Relaxed structures from a DFT study of F on O's site in amorphous InGaZnO4 of low density (4.75 g/cm³)

They can include metastable forms and reference structures, such as a clean host or a free molecule. Learned potentials proposed many of the starting structures, and made any amorphous part.

A periodic cell (FGa24In24O95Zn24, charge +1), relaxed in r2SCAN:
168
Lattice="13.8357 0 0 0 13.8357 0 0 0 13.8357" pbc="T T T"
O 8.614 8.585 0.157
O 5.276 11.449 0.224
O 6.975 5.237 0.292
In 2.873 7.328 0.313
O 13.271 10.312 0.331
O 11.777 7.909 0.628
O 2.978 9.495 0.582
Zn 1.387 10.626 0.585
O 0.804 7.448 0.657
O 10.207 11.284 0.729
Zn 8.67 4.592 0.96
Ga 8.648 10.277 1.031
O 9.802 6.103 1.261
In 11.509 9.835 1.385
O 8.802 2.793 1.567
Zn 5.761 5.586 1.647
Zn 8.033 13.385 1.661
O 4.113 6.705 1.803
O 13.292 5.391 1.871
Zn 8.55 7.535 1.943
Zn 11.58 6.289 2.019
O 7.575 11.409 1.971
Ga 5.759 11.795 1.952
O 6.077 13.597 2.147
O 9.586 9.248 2.5
Zn 0.647 6.748 2.592
O 1.249 10.886 2.558
O 7.037 6.72 2.679
O 4.736 4.389 2.987
O 8.794 0.392 3.24
Ga 8.462 2.247 3.231
O 4.6 11.251 3.222
O 12.067 10.467 3.288
Ga 3.828 5.927 3.461
Ga 2.815 11.009 3.513
O 6.657 2.295 3.552
Ga 13.803 10.038 3.563
Ga 5.953 0.602 3.739
O 0.152 8.21 3.757
O 11.217 6.81 3.857
O 2.095 6.27 4.01
O 4.395 1.351 4.322
Ga 5.079 3.162 4.328
O 3.107 9.376 4.335
Ga 6.59 7.008 4.412
In 10.311 10.052 4.357
O 9.195 3.101 4.746
O 6.493 8.802 4.681
Zn 4.902 9.858 4.782
O 2.374 12.317 4.78
Ga 8.604 13.286 4.805
O 4.9 6.436 4.916
Zn 9.673 6.935 4.858
O 8.861 11.479 4.939
Zn 12.662 7.19 4.952
O 8.048 6.069 5.216
O 6.805 13.571 5.207
Zn 3.276 0.124 5.259
In 1.743 8.257 5.367
O 0.363 10.223 5.411
O 3.585 3.781 5.537
O 1.699 1.303 5.559
Ga 8.056 4.272 5.638
O 9.289 8.722 5.628
O 12.48 2.22 5.656
O 6.285 3.839 5.724
Zn 1.854 5.347 5.71
O 13.351 13.117 5.65
O 9.976 0.19 5.808
Zn 10.48 2.091 5.812
In 7.598 10.041 5.877
Ga 0.97 11.931 5.861
Ga 13.817 1.036 6.054
O 0.358 6.755 6.138
O 11.259 10.708 6.223
O 5.772 10.969 6.191
In 11.398 12.698 6.355
Ga 2.471 2.669 6.492
Zn 13.019 3.838 6.529
O 11.731 8.033 6.574
In 4.959 5.137 6.7
Ga 5.909 12.727 6.657
Zn 12.803 9.718 6.778
O 1.079 3.929 6.878
O 4.326 13.576 6.908
O 11.713 5.11 6.989
O 2.583 8.877 7.193
O 3.016 5.817 7.291
O 8.648 4.281 7.423
O 5.658 6.917 7.706
In 10.036 8.75 7.694
O 1.182 11.795 7.655
O 10.562 2.466 7.793
In 12.878 6.81 7.847
O 7.997 9.663 7.949
O 13.805 1.135 7.959
O 3.013 1.979 8.088
Ga 10.442 4.287 8.058
O 7.07 12.779 8.113
Zn 11.959 1.41 8.234
In 3.756 7.597 8.252
O 11.75 13.284 8.345
O 13.595 9.052 8.416
Zn 1.525 9.991 8.376
O 5.31 3.884 8.47
O 8.933 7.182 8.536
In 7.308 3.555 8.801
In 1.748 5.027 8.811
In 3.586 13.776 8.821
In 7.003 7.957 8.867
In 0.202 13.124 8.926
Zn 7.874 11.169 9.097
O 13.64 5.394 9.21
O 10.883 10.044 9.179
Ga 3.999 2.917 9.321
O 3.871 11.69 9.291
O 11.751 7.447 9.559
Ga 7.702 13.723 9.551
O 7.447 1.694 9.702
O 10.617 4.778 9.799
O 2.512 6.795 9.772
O 4.964 8.568 9.822
Ga 12.412 9.173 9.883
In 11.072 12.016 9.861
O 9.048 12.535 9.982
Ga 4.902 10.43 10.068
O 13.208 11.669 10.142
O 1.92 13.475 10.051
O 4.584 1.4 10.19
O 2.829 3.983 10.229
O 1.912 9.744 10.282
O 7.641 4.811 10.366
In 9.131 6.255 10.362
O 6.662 10.668 10.504
In 12.263 5.818 10.736
O 7.362 7.651 10.969
Ga 2.04 8.077 10.96
In 2.385 11.683 11.026
O 6.635 13.519 11.144
Ga 6.143 1.449 11.152
Ga 5.288 7.57 11.566
Zn 3.274 5.195 11.667
O 5.123 5.748 11.704
F 0.476 7.257 11.683
O 12.65 9.36 11.675
O 4.249 10.945 11.789
O 11.343 12.438 11.91
O 10.408 6.405 11.972
In 6.848 4.55 12.248
O 3.397 7.907 12.176
Zn 7.632 9.052 12.339
In 13.123 11.338 12.266
In 6.326 11.858 12.285
O 6.554 2.485 12.537
O 12.581 4.793 12.524
Zn 10.694 4.508 12.725
O 1.28 11.698 12.759
O 9.049 3.753 12.884
O 5.749 8.791 12.892
O 8.1 10.961 12.91
In 9.615 12.444 12.929
O 2.245 5.394 13.249
Zn 13.309 8.444 13.329
Ga 4.377 9.936 13.382
Zn 8.324 2.055 13.603
Zn 10.129 7.395 13.557
O 8.513 0.128 13.726
In 0.269 5.428 13.793

A periodic cell (FGa24In24O95Zn24, charge +1), relaxed in HSE06:
168
Lattice="13.8357 0 0 0 13.8357 0 0 0 13.8357" pbc="T T T"
O 8.613 8.587 0.15
O 5.288 11.453 0.21
O 6.974 5.206 0.301
In 2.856 7.31 0.294
O 13.266 10.317 0.313
O 2.943 9.476 0.495
O 11.773 7.921 0.629
Zn 1.381 10.662 0.575
O 0.802 7.41 0.652
O 10.204 11.269 0.737
Zn 8.676 4.579 0.964
Ga 8.65 10.265 1.041
O 9.802 6.1 1.257
In 11.514 9.836 1.377
O 8.825 2.787 1.587
Zn 5.751 5.589 1.644
Zn 8.041 13.373 1.676
O 4.087 6.697 1.79
O 13.285 5.379 1.878
Zn 8.537 7.524 1.921
Ga 5.756 11.801 1.941
Zn 11.567 6.277 2.044
O 7.565 11.397 1.956
O 6.083 13.592 2.158
O 9.582 9.249 2.503
Zn 0.65 6.742 2.594
O 1.248 10.886 2.556
O 7.018 6.738 2.676
O 4.719 4.385 2.984
Ga 8.465 2.246 3.243
O 4.583 11.232 3.183
O 8.788 0.391 3.256
O 12.061 10.445 3.276
Ga 3.822 5.927 3.455
Ga 2.804 11.023 3.521
O 6.66 2.302 3.551
Ga 13.8 10.04 3.559
Ga 5.962 0.613 3.739
O 0.152 8.214 3.758
O 11.22 6.776 3.885
O 2.098 6.275 4.016
O 4.401 1.351 4.311
Ga 5.072 3.165 4.324
O 3.096 9.395 4.34
In 10.298 10.075 4.346
Ga 6.59 7.001 4.413
O 6.489 8.789 4.711
O 9.19 3.1 4.755
Zn 4.908 9.866 4.757
O 2.363 12.331 4.78
Ga 8.603 13.287 4.819
O 4.904 6.421 4.907
Zn 9.681 6.948 4.891
O 8.843 11.478 4.932
Zn 12.661 7.208 4.967
O 8.053 6.062 5.203
O 6.807 13.589 5.214
Zn 3.268 0.144 5.265
In 1.734 8.279 5.362
O 0.353 10.234 5.402
O 3.595 3.774 5.547
O 1.699 1.32 5.588
O 12.497 2.234 5.636
Ga 8.055 4.271 5.645
O 9.3 8.745 5.634
O 13.354 13.132 5.648
O 6.284 3.85 5.713
Zn 1.862 5.363 5.723
O 9.99 0.181 5.801
Zn 10.5 2.087 5.796
In 7.593 10.04 5.876
Ga 0.962 11.936 5.86
Ga 13.814 1.047 6.06
O 0.366 6.784 6.152
O 11.27 10.731 6.184
O 5.784 10.992 6.161
In 11.414 12.706 6.352
Ga 2.47 2.689 6.512
Zn 13.024 3.844 6.526
O 11.723 8.035 6.603
In 4.968 5.131 6.699
Ga 5.902 12.74 6.653
Zn 12.79 9.726 6.784
O 1.084 3.946 6.889
O 4.318 13.579 6.918
O 11.723 5.12 7.004
O 2.589 8.895 7.17
O 3.041 5.804 7.293
O 8.646 4.277 7.433
O 5.658 6.919 7.709
In 10.022 8.75 7.699
O 1.15 11.788 7.651
O 10.588 2.479 7.775
In 12.889 6.816 7.855
O 7.979 9.653 7.942
O 13.778 1.122 7.963
O 3.026 2 8.102
Ga 10.448 4.288 8.052
O 7.049 12.792 8.115
In 3.76 7.612 8.21
Zn 11.927 1.375 8.275
O 11.728 13.265 8.341
O 13.588 9.061 8.422
Zn 1.526 9.983 8.383
O 5.337 3.879 8.468
O 8.931 7.203 8.569
In 7.321 3.556 8.821
In 1.76 5.061 8.822
In 3.603 13.796 8.833
In 6.994 7.956 8.871
In 0.217 13.132 8.927
Zn 7.844 11.173 9.081
O 13.646 5.386 9.204
O 10.89 10.039 9.164
Ga 4.013 2.94 9.326
O 3.892 11.722 9.318
Ga 7.71 13.725 9.544
O 11.775 7.427 9.573
O 7.451 1.691 9.7
O 2.426 6.893 9.652
O 10.614 4.771 9.795
O 4.949 8.564 9.815
Ga 12.403 9.156 9.883
In 11.069 12.005 9.86
O 9.053 12.531 9.932
O 1.933 13.482 10.039
Ga 4.883 10.421 10.076
O 4.593 1.42 10.196
O 2.863 4.034 10.226
O 13.197 11.726 10.151
O 1.937 9.778 10.297
O 7.664 4.788 10.394
In 9.127 6.243 10.367
O 6.645 10.664 10.499
In 12.265 5.783 10.717
Ga 2.05 8.093 10.935
O 7.334 7.641 10.961
In 2.396 11.712 11.038
O 6.653 13.517 11.146
Ga 6.154 1.441 11.152
Ga 5.283 7.536 11.555
O 5.147 5.707 11.721
F 0.503 7.296 11.694
O 12.653 9.383 11.661
Zn 3.307 5.126 11.764
O 4.245 10.948 11.794
O 11.321 12.412 11.91
O 10.401 6.388 11.966
O 3.386 7.776 12.138
In 6.863 4.52 12.266
Zn 7.605 9.043 12.347
In 13.123 11.348 12.253
In 6.332 11.853 12.266
O 6.563 2.468 12.539
O 12.597 4.793 12.512
Zn 10.705 4.493 12.708
O 1.266 11.74 12.749
O 9.067 3.731 12.897
O 5.717 8.774 12.876
O 8.099 10.967 12.899
In 9.622 12.428 12.953
O 2.233 5.331 13.305
Zn 13.307 8.446 13.326
Ga 4.385 9.948 13.384
Zn 8.354 2.039 13.622
Zn 10.137 7.384 13.556
O 8.553 0.116 13.748
In 0.263 5.39 13.817

A periodic cell (FGa24In24O95Zn24, charge -1), relaxed in r2SCAN:
168
Lattice="13.8357 0 0 0 13.8357 0 0 0 13.8357" pbc="T T T"
O 8.566 8.626 0.239
O 5.213 11.503 0.244
O 7.021 5.251 0.278
In 2.83 7.306 0.277
O 13.254 10.292 0.332
O 0.77 7.422 0.641
O 11.729 7.915 0.645
O 2.947 9.479 0.589
Zn 1.36 10.593 0.606
O 10.182 11.299 0.757
Zn 8.733 4.589 0.92
Ga 8.633 10.297 1.108
O 9.76 6.131 1.369
In 11.486 9.836 1.403
O 8.807 2.777 1.529
Zn 5.767 5.607 1.597
Zn 7.988 13.399 1.629
O 13.25 5.365 1.729
O 4.076 6.655 1.76
Zn 11.57 6.275 2.03
Zn 8.532 7.56 2.018
O 7.537 11.431 2.003
Ga 5.72 11.803 1.973
O 6.042 13.604 2.166
Zn 0.603 6.69 2.537
O 9.579 9.275 2.572
O 1.246 10.829 2.6
O 6.965 6.778 2.673
O 4.75 4.365 2.959
O 8.78 0.358 3.216
Ga 8.483 2.223 3.189
O 4.589 11.211 3.249
O 12.077 10.435 3.305
Ga 3.813 5.888 3.431
O 6.684 2.287 3.552
Ga 13.796 9.961 3.594
Ga 2.806 10.949 3.565
Ga 5.993 0.595 3.774
O 0.155 8.134 3.768
O 11.253 6.755 3.892
O 2.07 6.201 3.971
O 4.427 1.33 4.344
Ga 5.085 3.154 4.318
Ga 6.584 6.976 4.429
O 3.125 9.324 4.392
In 10.353 10.07 4.442
O 9.248 3.063 4.682
O 6.505 8.76 4.775
Zn 4.926 9.836 4.823
O 2.384 12.258 4.841
Ga 8.647 13.245 4.791
O 4.881 6.413 4.893
Zn 9.701 6.928 4.887
Zn 12.676 7.106 5.036
O 8.84 11.438 4.97
O 8.072 6.016 5.167
O 6.851 13.56 5.226
Zn 3.305 0.084 5.28
O 12.626 2.243 5.314
In 1.716 8.223 5.407
O 0.351 10.157 5.441
O 1.755 1.284 5.486
O 3.607 3.771 5.53
Zn 10.656 2.027 5.636
Ga 8.078 4.204 5.577
O 13.36 13.093 5.597
O 10.048 0.158 5.725
O 6.293 3.846 5.689
Zn 1.827 5.332 5.691
O 9.329 8.707 5.683
Ga 0.005 1.029 5.933
Ga 0.936 11.882 5.88
In 7.624 9.991 5.97
O 0.366 6.732 6.228
O 5.803 10.959 6.222
O 11.323 10.776 6.264
Zn 13.001 3.765 6.415
Ga 2.466 2.652 6.46
In 11.465 12.773 6.501
O 11.755 8.01 6.593
In 4.967 5.137 6.688
Ga 5.963 12.717 6.686
O 1.077 3.903 6.835
O 11.743 5.107 6.904
Zn 12.786 9.679 6.865
O 4.375 13.565 6.92
O 2.513 8.889 7.235
O 8.693 4.11 7.346
O 3.025 5.841 7.256
O 10.946 2.424 7.532
O 5.643 6.923 7.7
O 1.038 11.716 7.681
O 0.07 1.12 7.8
In 10.048 8.654 7.782
Ga 10.486 4.148 7.888
In 12.769 6.729 7.986
O 8.015 9.614 8.04
O 3.081 2.002 8.05
O 7.133 12.768 8.136
In 3.756 7.633 8.244
O 8.834 7.049 8.419
Zn 1.394 9.931 8.435
O 5.379 3.926 8.477
O 11.789 13.44 8.459
O 13.492 8.935 8.556
Zn 12.235 1.652 8.696
In 1.748 5.08 8.756
In 3.634 13.828 8.834
In 7.383 3.643 8.862
In 7 7.859 8.948
In 0.227 13.199 8.914
O 10.835 10.145 9.194
Zn 7.944 11.143 9.166
Ga 4.036 2.97 9.287
O 13.645 5.32 9.258
O 3.884 11.759 9.313
O 11.33 7.498 9.388
Ga 7.715 13.728 9.587
O 7.481 1.717 9.681
O 10.708 4.535 9.66
O 2.503 6.829 9.759
O 4.925 8.621 9.802
Ga 12.2 9.061 9.945
In 11.127 12.091 9.906
O 1.949 13.536 10.041
Ga 4.893 10.465 10.065
O 9.065 12.558 10.07
O 4.608 1.463 10.186
O 2.848 4.029 10.171
In 9.612 6.267 10.165
O 13.27 11.784 10.203
In 12.646 3.736 10.325
O 7.835 4.989 10.304
O 1.93 9.79 10.293
O 6.636 10.756 10.522
O 7.239 7.758 11.031
Ga 2.076 8.12 10.959
In 2.365 11.731 11.021
Ga 6.177 1.524 11.133
O 6.621 13.577 11.168
Zn 3.325 5.247 11.612
Ga 5.328 7.62 11.595
O 5.178 5.777 11.674
O 12.481 9.381 11.698
F 0.538 7.461 11.77
O 4.226 10.968 11.799
O 11.35 12.455 11.97
O 10.185 6.388 12.085
In 7.031 4.696 12.178
O 3.432 7.92 12.171
O 12.638 4.515 12.347
In 13.122 11.326 12.271
In 6.287 11.9 12.301
Zn 7.606 9.081 12.409
O 6.613 2.61 12.464
Zn 10.741 4.589 12.55
O 1.282 11.688 12.78
O 9.114 3.762 12.865
O 8.052 10.993 12.949
In 9.586 12.434 12.922
O 5.723 8.828 12.98
O 2.205 5.411 13.147
Zn 13.238 8.423 13.303
Ga 4.341 9.963 13.399
Zn 8.343 2.083 13.545
In 0.191 5.439 13.606
Zn 10.046 7.4 13.616
O 8.487 0.142 13.704

A periodic cell (FGa24In24O95Zn24, charge -1), relaxed in HSE06:
168
Lattice="13.8357 0 0 0 13.8357 0 0 0 13.8357" pbc="T T T"
O 8.56 8.627 0.238
O 5.226 11.514 0.228
O 7.027 5.225 0.287
In 2.814 7.281 0.26
O 13.247 10.286 0.31
O 2.904 9.458 0.487
O 0.767 7.365 0.636
O 11.727 7.92 0.647
Zn 1.348 10.629 0.59
O 10.179 11.272 0.768
Zn 8.741 4.572 0.927
Ga 8.638 10.275 1.136
O 9.764 6.125 1.364
In 11.494 9.828 1.397
O 8.832 2.767 1.552
Zn 5.762 5.604 1.595
Zn 8.001 13.391 1.648
O 4.058 6.649 1.747
O 13.245 5.34 1.759
Zn 8.518 7.538 1.996
O 7.529 11.421 1.987
Ga 5.72 11.813 1.961
Zn 11.562 6.258 2.059
O 6.051 13.603 2.174
Zn 0.617 6.672 2.547
O 9.576 9.271 2.582
O 1.246 10.832 2.59
O 6.949 6.787 2.676
O 4.74 4.361 2.957
O 8.775 0.36 3.237
Ga 8.489 2.224 3.207
O 4.572 11.196 3.205
O 12.072 10.412 3.292
Ga 3.814 5.888 3.424
O 6.689 2.294 3.554
Ga 13.795 9.964 3.583
Ga 2.797 10.965 3.568
Ga 6.001 0.608 3.772
O 0.16 8.14 3.763
O 11.256 6.726 3.919
O 2.077 6.195 3.969
O 4.433 1.332 4.332
Ga 5.085 3.16 4.318
Ga 6.586 6.972 4.431
O 3.115 9.341 4.385
In 10.343 10.093 4.435
O 9.244 3.067 4.697
O 6.503 8.752 4.795
Zn 4.931 9.844 4.795
O 2.372 12.272 4.835
Ga 8.642 13.249 4.81
O 4.888 6.401 4.886
Zn 9.715 6.948 4.926
Zn 12.68 7.129 5.043
O 8.825 11.439 4.963
O 8.081 6.02 5.161
O 6.847 13.575 5.231
Zn 3.297 0.104 5.279
O 12.632 2.249 5.325
In 1.705 8.257 5.403
O 0.345 10.168 5.424
O 1.759 1.308 5.506
O 3.627 3.765 5.542
Zn 10.66 2.023 5.639
Ga 8.085 4.215 5.591
O 13.366 13.108 5.592
O 10.055 0.148 5.728
O 6.301 3.863 5.682
Zn 1.839 5.357 5.703
O 9.341 8.734 5.695
Ga 0.011 1.038 5.939
Ga 0.929 11.887 5.876
In 7.619 9.994 5.966
O 0.379 6.763 6.232
O 11.34 10.804 6.223
O 5.811 10.981 6.19
Zn 13.018 3.777 6.413
Ga 2.473 2.675 6.476
In 11.482 12.784 6.495
O 11.746 8.009 6.612
In 4.978 5.137 6.689
Ga 5.945 12.732 6.679
O 1.089 3.922 6.837
O 11.753 5.105 6.922
Zn 12.769 9.688 6.865
O 4.355 13.568 6.931
O 2.533 8.924 7.202
O 3.05 5.832 7.256
O 8.7 4.127 7.362
O 10.933 2.417 7.538
O 5.643 6.929 7.707
O 1.009 11.707 7.673
O 0.057 1.1 7.804
In 10.039 8.651 7.795
Ga 10.5 4.139 7.897
In 12.777 6.731 7.99
O 7.995 9.615 8.028
O 3.089 2.028 8.068
O 7.1 12.792 8.132
In 3.759 7.655 8.197
Zn 1.406 9.923 8.441
O 5.405 3.924 8.473
O 8.826 7.08 8.466
O 13.492 8.945 8.548
O 11.781 13.422 8.453
Zn 12.22 1.635 8.701
In 3.632 0.015 8.844
In 1.765 5.118 8.769
In 7.396 3.652 8.875
In 0.225 13.188 8.911
In 6.984 7.879 8.953
Zn 7.9 11.16 9.139
O 13.656 5.31 9.241
O 10.846 10.141 9.169
Ga 4.051 2.995 9.294
O 3.888 11.793 9.341
O 11.34 7.493 9.384
O 2.399 6.944 9.619
Ga 7.719 13.741 9.571
O 7.476 1.724 9.676
O 10.725 4.532 9.666
O 4.893 8.626 9.788
Ga 12.202 9.059 9.931
In 11.112 12.083 9.895
O 9.064 12.561 10
O 1.942 13.537 10.029
Ga 4.862 10.462 10.07
O 4.609 1.483 10.196
O 2.891 4.09 10.173
In 9.63 6.25 10.162
O 13.244 11.81 10.205
In 12.672 3.736 10.329
O 7.866 4.961 10.333
O 1.944 9.82 10.312
O 6.607 10.761 10.506
Ga 2.08 8.13 10.931
O 7.188 7.768 11.024
In 2.366 11.758 11.035
Ga 6.183 1.52 11.133
O 6.641 13.581 11.167
Ga 5.312 7.578 11.593
Zn 3.367 5.166 11.731
O 5.21 5.727 11.702
O 12.491 9.381 11.678
F 0.565 7.481 11.779
O 4.216 10.976 11.805
O 11.318 12.413 11.962
O 10.182 6.382 12.079
O 3.412 7.752 12.121
In 7.056 4.66 12.198
In 13.112 11.319 12.253
In 6.291 11.9 12.274
O 12.662 4.493 12.36
Zn 7.564 9.074 12.428
O 6.63 2.589 12.47
Zn 10.755 4.586 12.543
O 1.255 11.733 12.768
O 9.137 3.744 12.881
O 8.044 10.998 12.927
O 5.673 8.807 12.973
In 9.591 12.41 12.954
O 2.202 5.326 13.222
Zn 13.239 8.408 13.299
Ga 4.346 9.987 13.406
Zn 8.378 2.067 13.563
Zn 10.053 7.391 13.618
O 8.533 0.128 13.728
In 0.197 5.367 13.66
